Relaxed surfaces of As3N (R-3m)

Miller indices refer to the conventional cell with roughly a = 6.7 Å, c = 11.7 Å. A slab's termination, or an adsorbate's site, needn't be the most stable one. Unless it was free, the lattice is the bulk crystal's, which may come from another functional.

A (0001) slab (18 As and 6 N atoms), relaxed in r2SCAN+rVV10:
24
Lattice="6.5649 0 0 -3.2825 5.6854 0 0 0 23.7319" pbc="T T F"
As 0 2.029 6.947
As -1.526 4.671 6.947
As 1.526 4.671 6.947
N 0 3.79 7.748
N 3.282 1.895 7.819
As 1.707 0.986 8.453
As 4.858 0.986 8.453
As 3.282 3.714 8.453
As 3.282 0.069 11.075
As 1.701 2.808 11.075
As 4.864 2.808 11.075
N 3.282 1.895 11.62
N 0 0 12.111
As 0 1.826 12.657
As -1.701 4.772 12.657
As 1.701 4.772 12.657
As 1.575 0.909 15.279
As 4.99 0.909 15.279
As 3.282 3.866 15.279
N 0 0 15.913
N 0 3.79 15.984
As -1.526 2.909 16.785
As 1.526 2.909 16.785
As 0 5.552 16.785
